Relaxed structures from a DFT study of NbCl5 adsorbed on Si0.5Ge0.5(100)-(2×1), with one H on each dimer atom

They can include metastable forms and reference structures, such as a clean host or a free molecule. Learned potentials proposed many of the starting structures, and made any amorphous part.

A slab (Cl5Ge28H24NbSi28), relaxed in r2SCAN+rVV10 with the first 32 atoms held:
86
Lattice="11.0667 0 0 0 11.0667 0 0 0 32" pbc="T T F"
H 3.598 0.842 5.015
H 9.121 0.841 5.006
H 4.704 1.916 5.021
H 10.257 1.954 5.036
H 0.807 3.582 5.037
H 6.372 3.599 5.017
H 1.93 4.685 5.029
H 7.483 4.721 5.046
H 9.133 6.326 5.044
H 3.584 6.371 5
H 4.724 7.489 5.036
H 10.237 7.505 5.044
H 0.831 9.102 5.049
H 6.342 9.119 5.042
H 1.928 10.234 5.017
H 7.467 10.225 5.018
Ge 2.767 0 5.959
Ge 8.3 0 5.959
Si 0 2.767 5.959
Ge 5.533 2.767 5.959
Ge 2.767 5.533 5.959
Si 8.3 5.533 5.959
Si 0 8.3 5.959
Si 5.533 8.3 5.959
Si 1.383 1.383 7.343
Ge 6.917 1.383 7.343
Si 4.15 4.15 7.343
Ge 9.683 4.15 7.343
Si 1.383 6.917 7.343
Si 6.917 6.917 7.343
Ge 4.15 9.683 7.343
Ge 9.683 9.683 7.343
Si 2.726 2.807 8.671
Si 0.05 5.512 8.702
Ge 5.532 5.534 8.723
Ge 2.752 8.279 8.745
Si 8.257 8.305 8.684
Si 5.55 11.047 8.714
Ge 11.064 0.044 8.761
Ge 8.332 2.74 8.789
Ge 4.112 1.38 9.982
Ge 9.668 6.909 9.98
Si 1.371 4.125 10.13
Si 6.932 4.163 10.063
Si 1.392 9.702 10.061
Si 9.715 1.397 10.232
Ge 4.161 6.919 10.225
Ge 6.908 9.665 10.166
Si 8.278 5.559 11.348
Ge 5.525 2.774 11.364
Ge 11.047 8.328 11.37
Si 2.763 11.06 11.36
Si 0.05 2.755 11.575
Ge 2.723 5.489 11.616
Si 5.537 8.312 11.638
Ge 8.35 11.044 11.638
Si 1.459 1.284 12.84
Ge 9.671 4.262 12.819
Si 6.992 6.853 12.844
Si 4.079 9.776 12.832
Ge 6.804 1.391 12.921
Ge 1.281 6.983 12.927
Si 9.784 9.604 12.934
Ge 4.21 4.069 12.953
Ge 7.742 3.356 13.987
Si 4.976 0.444 14.135
Si 6.039 5.103 14.103
Ge 8.795 7.781 14.142
Ge 2.271 8.867 14.118
Si 0.518 10.582 14.089
Ge 3.253 2.175 14.171
Si 10.525 6.055 14.154
H 8.247 3.04 15.444
H 5.761 5.458 15.522
H 10.873 5.639 15.54
H 0.204 10.969 15.491
H 5.331 11.064 15.509
H 2.827 2.525 15.602
H 8.362 8.142 15.568
H 2.679 8.522 15.559
Cl 8.345 0.347 16.255
Cl 10.642 2.599 16.643
Cl 6.097 2.493 17.177
Nb 8.424 2.418 17.343
Cl 8.4 4.728 17.615
Cl 8.697 1.729 19.483

A slab (Cl5Ge28H24NbSi28), relaxed in r2SCAN+rVV10 with the first 32 atoms held:
86
Lattice="11.0667 0 0 0 11.0667 0 0 0 32" pbc="T T F"
H 3.598 0.842 5.015
H 9.121 0.841 5.006
H 4.704 1.916 5.021
H 10.257 1.954 5.036
H 0.807 3.582 5.037
H 6.372 3.599 5.017
H 1.93 4.685 5.029
H 7.483 4.721 5.046
H 9.133 6.326 5.044
H 3.584 6.371 5
H 4.724 7.489 5.036
H 10.237 7.505 5.044
H 0.831 9.102 5.049
H 6.342 9.119 5.042
H 1.928 10.234 5.017
H 7.467 10.225 5.018
Ge 2.767 0 5.959
Ge 8.3 0 5.959
Si 0 2.767 5.959
Ge 5.533 2.767 5.959
Ge 2.767 5.533 5.959
Si 8.3 5.533 5.959
Si 0 8.3 5.959
Si 5.533 8.3 5.959
Si 1.383 1.383 7.343
Ge 6.917 1.383 7.343
Si 4.15 4.15 7.343
Ge 9.683 4.15 7.343
Si 1.383 6.917 7.343
Si 6.917 6.917 7.343
Ge 4.15 9.683 7.343
Ge 9.683 9.683 7.343
Si 2.724 2.807 8.67
Si 0.051 5.513 8.703
Ge 5.534 5.533 8.722
Ge 2.753 8.278 8.744
Si 8.259 8.302 8.685
Si 5.55 11.045 8.714
Ge 11.063 0.046 8.762
Ge 8.331 2.742 8.79
Ge 4.122 1.391 9.979
Ge 9.66 6.896 9.984
Si 1.371 4.126 10.131
Si 6.932 4.165 10.064
Si 1.395 9.702 10.06
Si 9.714 1.398 10.232
Ge 4.164 6.919 10.224
Ge 6.91 9.663 10.165
Si 2.769 0.004 11.349
Ge 5.532 2.779 11.369
Si 8.275 5.547 11.363
Ge 11.043 8.324 11.363
Si 0.037 2.77 11.576
Ge 2.741 5.477 11.615
Si 5.552 8.296 11.64
Ge 8.334 11.056 11.636
Si 1.463 1.303 12.821
Ge 9.633 4.239 12.846
Si 4.119 9.799 12.813
Ge 6.823 1.434 12.929
Si 6.992 6.835 12.866
Ge 1.263 6.941 12.915
Si 9.766 9.602 12.917
Ge 4.231 4.074 12.966
Ge 2.225 8.907 13.957
Si 4.995 0.467 14.131
Si 6.078 5.062 14.129
Ge 8.797 7.781 14.146
Si 0.483 10.62 14.062
Ge 3.255 2.181 14.165
Ge 7.787 3.311 14.151
Si 10.51 6.039 14.158
H 2.691 8.592 15.427
H 5.361 0.048 15.511
H 5.766 5.438 15.534
H 10.853 5.611 15.541
H 0.205 10.976 15.482
H 2.82 2.519 15.596
H 8.203 2.964 15.589
H 8.378 8.159 15.572
Cl 2.859 5.9 16.235
Cl 5.174 8.154 16.497
Cl 0.666 8.042 17.284
Nb 2.996 7.971 17.316
Cl 2.984 10.281 17.584
Cl 3.396 7.287 19.436

A slab (Cl5Ge28H24NbSi28), relaxed in r2SCAN+rVV10 with the first 32 atoms held:
86
Lattice="11.0667 0 0 0 11.0667 0 0 0 32" pbc="T T F"
H 3.598 0.842 5.015
H 9.121 0.841 5.006
H 4.704 1.916 5.021
H 10.257 1.954 5.036
H 0.807 3.582 5.037
H 6.372 3.599 5.017
H 1.93 4.685 5.029
H 7.483 4.721 5.046
H 9.133 6.326 5.044
H 3.584 6.371 5
H 4.724 7.489 5.036
H 10.237 7.505 5.044
H 0.831 9.102 5.049
H 6.342 9.119 5.042
H 1.928 10.234 5.017
H 7.467 10.225 5.018
Ge 2.767 0 5.959
Ge 8.3 0 5.959
Si 0 2.767 5.959
Ge 5.533 2.767 5.959
Ge 2.767 5.533 5.959
Si 8.3 5.533 5.959
Si 0 8.3 5.959
Si 5.533 8.3 5.959
Si 1.383 1.383 7.343
Ge 6.917 1.383 7.343
Si 4.15 4.15 7.343
Ge 9.683 4.15 7.343
Si 1.383 6.917 7.343
Si 6.917 6.917 7.343
Ge 4.15 9.683 7.343
Ge 9.683 9.683 7.343
Si 2.725 2.807 8.677
Si 0.05 5.513 8.704
Ge 5.533 5.533 8.721
Ge 2.754 8.277 8.737
Si 8.26 8.302 8.691
Si 5.551 11.046 8.716
Ge 11.064 0.046 8.76
Ge 8.331 2.741 8.783
Ge 4.119 1.383 9.988
Ge 9.667 6.898 9.991
Si 1.392 9.693 10.049
Si 1.367 4.129 10.137
Si 6.939 4.166 10.058
Si 9.711 1.401 10.225
Ge 4.16 6.921 10.217
Ge 6.907 9.666 10.173
Si 2.77 11.041 11.347
Ge 5.546 2.774 11.364
Si 8.285 5.539 11.363
Ge 11.057 8.32 11.368
Si 0.021 2.773 11.576
Ge 2.718 5.507 11.615
Si 5.537 8.299 11.639
Ge 8.346 11.061 11.637
Si 1.422 1.265 12.79
Si 6.992 6.837 12.84
Si 4.078 9.76 12.837
Ge 6.844 1.444 12.94
Ge 4.25 4.122 12.933
Ge 9.631 4.24 12.872
Ge 1.282 6.989 12.948
Si 9.786 9.611 12.911
Ge 3.299 2.149 13.977
Si 5.02 0.429 14.104
Si 6.081 5.087 14.137
Ge 8.792 7.792 14.115
Ge 2.268 8.876 14.143
Si 0.509 10.585 14.089
Ge 7.78 3.325 14.186
Si 10.514 6.061 14.151
H 2.775 2.472 15.424
H 5.304 0.07 15.521
H 5.729 5.525 15.515
H 8.359 8.167 15.54
H 0.157 11.011 15.472
H 8.186 2.976 15.624
H 10.823 5.69 15.558
H 2.674 8.541 15.585
Cl 2.671 5.173 16.237
Cl 0.35 2.938 16.561
Cl 4.879 3.019 17.22
Nb 2.55 3.103 17.321
Cl 2.554 0.794 17.593
Cl 2.219 3.788 19.452

A slab (Cl5Ge28H24NbSi28), relaxed in r2SCAN+rVV10 with the first 32 atoms held:
86
Lattice="11.0667 0 0 0 11.0667 0 0 0 32" pbc="T T F"
H 3.598 0.842 5.015
H 9.121 0.841 5.006
H 4.704 1.916 5.021
H 10.257 1.954 5.036
H 0.807 3.582 5.037
H 6.372 3.599 5.017
H 1.93 4.685 5.029
H 7.483 4.721 5.046
H 9.133 6.326 5.044
H 3.584 6.371 5
H 4.724 7.489 5.036
H 10.237 7.505 5.044
H 0.831 9.102 5.049
H 6.342 9.119 5.042
H 1.928 10.234 5.017
H 7.467 10.225 5.018
Ge 2.767 0 5.959
Ge 8.3 0 5.959
Si 0 2.767 5.959
Ge 5.533 2.767 5.959
Ge 2.767 5.533 5.959
Si 8.3 5.533 5.959
Si 0 8.3 5.959
Si 5.533 8.3 5.959
Si 1.383 1.383 7.343
Ge 6.917 1.383 7.343
Si 4.15 4.15 7.343
Ge 9.683 4.15 7.343
Si 1.383 6.917 7.343
Si 6.917 6.917 7.343
Ge 4.15 9.683 7.343
Ge 9.683 9.683 7.343
Si 2.726 2.805 8.677
Si 0.051 5.513 8.705
Ge 5.533 5.535 8.72
Ge 2.752 8.279 8.739
Si 8.258 8.303 8.691
Si 5.55 11.047 8.716
Ge 11.063 0.045 8.761
Ge 8.333 2.739 8.782
Ge 4.12 1.382 9.99
Ge 9.666 6.901 9.991
Si 1.368 4.128 10.137
Si 6.93 4.155 10.053
Si 1.4 9.704 10.055
Si 9.712 1.399 10.226
Ge 4.16 6.923 10.217
Ge 6.906 9.668 10.173
Si 8.281 5.528 11.349
Ge 5.54 2.771 11.37
Ge 11.061 8.326 11.366
Si 2.774 11.053 11.361
Ge 8.33 0.006 11.64
Si 0.036 2.758 11.576
Ge 2.735 5.495 11.614
Si 5.525 8.315 11.639
Si 1.459 1.286 12.815
Si 6.954 6.814 12.817
Ge 4.23 4.08 12.943
Ge 9.628 4.22 12.851
Ge 1.303 6.993 12.933
Si 9.801 9.649 12.906
Si 4.08 9.779 12.858
Ge 6.824 1.441 12.955
Ge 8.841 7.739 13.963
Si 4.982 0.47 14.128
Ge 3.249 2.19 14.137
Si 6.063 5.069 14.131
Si 10.554 6.017 14.127
Ge 2.269 8.879 14.15
Si 0.525 10.604 14.096
Ge 7.779 3.323 14.181
H 8.317 8.098 15.4
H 5.301 0.087 15.529
H 5.705 5.492 15.514
H 10.832 5.67 15.548
H 0.182 11.048 15.475
H 2.814 2.538 15.568
H 8.197 2.989 15.62
H 2.665 8.53 15.59
Cl 8.212 10.745 16.281
Cl 5.91 8.481 16.599
Cl 10.447 8.589 17.206
Nb 8.119 8.655 17.326
Cl 8.148 6.339 17.538
Cl 7.805 9.293 19.474

A slab (Cl5Ge28H24NbSi28), relaxed in r2SCAN+rVV10 with the first 32 atoms held:
86
Lattice="11.0667 0 0 0 11.0667 0 0 0 32" pbc="T T F"
H 3.598 0.842 5.015
H 9.121 0.841 5.006
H 4.704 1.916 5.021
H 10.257 1.954 5.036
H 0.807 3.582 5.037
H 6.372 3.599 5.017
H 1.93 4.685 5.029
H 7.483 4.721 5.046
H 9.133 6.326 5.044
H 3.584 6.371 5
H 4.724 7.489 5.036
H 10.237 7.505 5.044
H 0.831 9.102 5.049
H 6.342 9.119 5.042
H 1.928 10.234 5.017
H 7.467 10.225 5.018
Ge 2.767 0 5.959
Ge 8.3 0 5.959
Si 0 2.767 5.959
Ge 5.533 2.767 5.959
Ge 2.767 5.533 5.959
Si 8.3 5.533 5.959
Si 0 8.3 5.959
Si 5.533 8.3 5.959
Si 1.383 1.383 7.343
Ge 6.917 1.383 7.343
Si 4.15 4.15 7.343
Ge 9.683 4.15 7.343
Si 1.383 6.917 7.343
Si 6.917 6.917 7.343
Ge 4.15 9.683 7.343
Ge 9.683 9.683 7.343
Si 2.726 2.807 8.676
Si 0.05 5.513 8.703
Ge 5.533 5.533 8.722
Ge 2.753 8.278 8.741
Si 8.258 8.304 8.689
Si 5.551 11.047 8.714
Ge 11.063 0.045 8.761
Ge 8.332 2.739 8.786
Ge 4.122 1.385 9.985
Ge 9.666 6.901 9.986
Si 1.367 4.129 10.135
Si 6.933 4.159 10.06
Si 1.395 9.701 10.056
Si 9.713 1.397 10.231
Ge 4.162 6.92 10.221
Ge 6.907 9.669 10.171
Ge 5.538 2.772 11.372
Si 8.28 5.541 11.352
Ge 11.052 8.325 11.365
Si 2.771 11.056 11.35
Si 0.035 2.765 11.578
Ge 2.729 5.493 11.616
Si 5.537 8.307 11.639
Ge 8.339 11.06 11.643
Si 1.46 1.288 12.811
Ge 9.632 4.239 12.849
Si 6.989 6.836 12.834
Si 4.081 9.776 12.835
Ge 4.224 4.077 12.948
Ge 1.286 6.987 12.929
Si 9.78 9.608 12.916
Ge 6.829 1.437 12.95
Si 4.984 0.457 14.116
Ge 3.251 2.18 14.145
Si 6.063 5.083 14.111
Si 10.523 6.05 14.135
Ge 8.796 7.776 14.111
Ge 2.267 8.877 14.124
Si 0.516 10.594 14.06
Ge 7.777 3.335 14.165
H 0.188 11.029 15.446
H 5.313 0.036 15.509
H 5.722 5.501 15.503
H 10.858 5.651 15.534
H 8.346 8.127 15.534
H 2.817 2.518 15.579
H 8.193 3.018 15.61
H 2.668 8.542 15.57
Cl 8.211 0.109 16.628
Cl 10.926 8.567 17.573
Cl 10.99 0.705 18.239
Nb 9.382 10.092 18.247
Cl 7.75 8.438 18.348
Cl 9.02 10.515 20.456
